Tetragonal Sc3Ru2Cd from first principles

This crystal was modelled from Sc3Ru2In (P4/mmm; itself a constructed crystal) by replacing In by Al, then replacing Al by Cd.

Our DFT code relaxed the cell in r2SCAN, with our DFT code's soft PAW datasets, plane waves to 500 eV, Gaussian smearing of 0.1 eV. A copy was also relaxed with the hybrid HSE06 (our DFT code), PBEsol (our DFT code) and the machine-learned potential PET-OMAD-S.

Computing times, on virtual CPUs of a shared AMD EPYC server
Method | k-points | One run
r2SCAN (our DFT code) | 11×11×4 | 37 s on 1 CPU
r2SCAN (VASP) | 11×11×4 | not given
PBEsol (our DFT code) | 11×11×4 | 21 s on 1 CPU
rSCAN (GPAW) | 11×11×4 | not given
HSE06 (our DFT code) | 9×9×3 | 33 s on 4 CPUs
PET-OMAD-S | n/a | under 1 s on 1 CPU
One run is the wall time to compute the 6-atom cell from scratch, at fixed geometry with those k-points, plus any analysis of its bands, orbitals and charges, which differs between methods.

HSE06 tends to make a metal's bands too wide and its moments too large, so a GGA is often nearer to measurement. The density of states is a broadened average over interpolated bands, and can be 20% or more from the value at the Fermi level itself.

Formation energy (eV/atom): r2SCAN gives −0.585, HSE06 gives −0.674, PBEsol gives −0.517, PET-OMAD-S gives −0.541
Volume per atom (Å³): r2SCAN gives 18.18, HSE06 gives 18.37, PBEsol gives 17.68, PET-OMAD-S gives 17.58
Bulk modulus (GPa): HSE06 gives 99, PBEsol gives 111, PET-OMAD-S gives 106
Density of states at E_F (states/eV per atom): r2SCAN gives 0.62, HSE06 gives 0.58, PBEsol gives 0.65
Shear modulus (GPa): HSE06 gives 47, PBEsol gives 48, PET-OMAD-S gives 50
Debye temperature from elasticity (K): HSE06 gives 333, PBEsol gives 334, PET-OMAD-S gives 341
Highest phonon at Γ (cm⁻¹): r2SCAN gives 305, HSE06 gives 322, PBEsol gives 307, PET-OMAD-S gives 315

It has no band gap in r2SCAN. It has none in HSE06 either. With 15×15×5 k-points in place of 11×11×4, r2SCAN gives a density of states at E_F of 0.56 states/eV per atom.

At 0 K, r2SCAN finds no imaginary vibration at the zone centre.

The crystal is tetragonal (P4/mmm). Its primitive cell in POSCAR format:
Sc3Ru2Cd
1.0
3.2523 0 0
0 3.2523 0
0 0 10.3136
Sc Ru Cd
3 2 1
Direct
0 0 0
0 0 0.2981
0 0 0.7019
0.5 0.5 0.1574
0.5 0.5 0.8426
0.5 0.5 0.5